Li3Ag2AuF6 (C2/m)

This crystal was derived from NaAgF2 (C2/m; itself a constructed crystal) by replacing 33.3% of the Ag by Au in an ordered pattern, then replacing Na by Li.

Method
Structure relaxed by r2SCAN in our DFT code. Relaxed separately: the hybrid HSE06 (VASP), PBEsol (our DFT code) and the hybrid HISS+SOC (our DFT code).

Computing times, on virtual CPUs of a shared AMD EPYC server
Method | k-points | One run
r2SCAN (our DFT code) | 5×5×4 | 41 s on 1 CPU
PBEsol (our DFT code) | 5×5×4 | 28 s on 1 CPU
r2SCAN+D3(BJ)-ATM (our DFT code) | 5×5×4 | 29 s on 1 CPU
HISS+SOC (our DFT code) | 3×3×3 | 3.6 min on 2 CPUs
HSE06 (VASP) | 3×3×3 | not given
One run is the wall time to compute the 12-atom cell from scratch, at fixed geometry with those k-points, plus any analysis of its bands, orbitals and charges, which differs between methods. Semilocal runs correct the energies, forces and stresses of HISS+SOC (our DFT code) and HSE06 (VASP) for a coarse k-mesh, and a single run's time leaves them out.

HISS is a doubly range-separated hybrid on PBE, with exact exchange only at middle range. The HSE06 k-mesh is coarse, which can put its gap about 0.05 eV off.

Structure
The crystal is monoclinic (C2/m). Its primitive cell in fractional coordinates:
a, b, c = 5.142, 5.142, 6.464 Å; α, β, γ = 82.58°, 97.42°, 59.93°
F 0.3949 0.6051 0.1801
F 0.7187 0.9533 0.164
F 0.0467 0.2813 0.164
F 0.6051 0.3949 0.8199
F 0.9533 0.7187 0.836
F 0.2813 0.0467 0.836
Li 0 0 0
Li 0.3241 0.3241 0
Li 0.6759 0.6759 0
Au 0.5 0.5 0.5
Ag 0.8338 0.8338 0.5
Ag 0.1662 0.1662 0.5

Li has 6 F at 1.96 to 2.10 Å.

Properties
Property | r2SCAN | HSE06 | PBEsol | HISS+SOC
Band gap (eV) | 2.15 | 3.32 | 1.73 | 3.87
Formation energy (eV/atom) | −2.108 | −2.006 | −1.902 | n/a
Volume per atom (Å³) | 11.91 | 12.40 | 11.79 | 12.33
Mean static permittivity | 7.8 | n/a | 8.4 | n/a
Bulk modulus (GPa) | n/a | n/a | 65 | 54
Harmonic-mean electron mass (m_e) | 1.196 | 1.246 | 1.146 | 2.284
Mean electronic permittivity | 4.03 | n/a | 4.57 | n/a

In r2SCAN the gap is indirect; the valence edge is mainly Ag d and F p.

Stability
At 0 K, r2SCAN finds no imaginary vibration at the zone centre.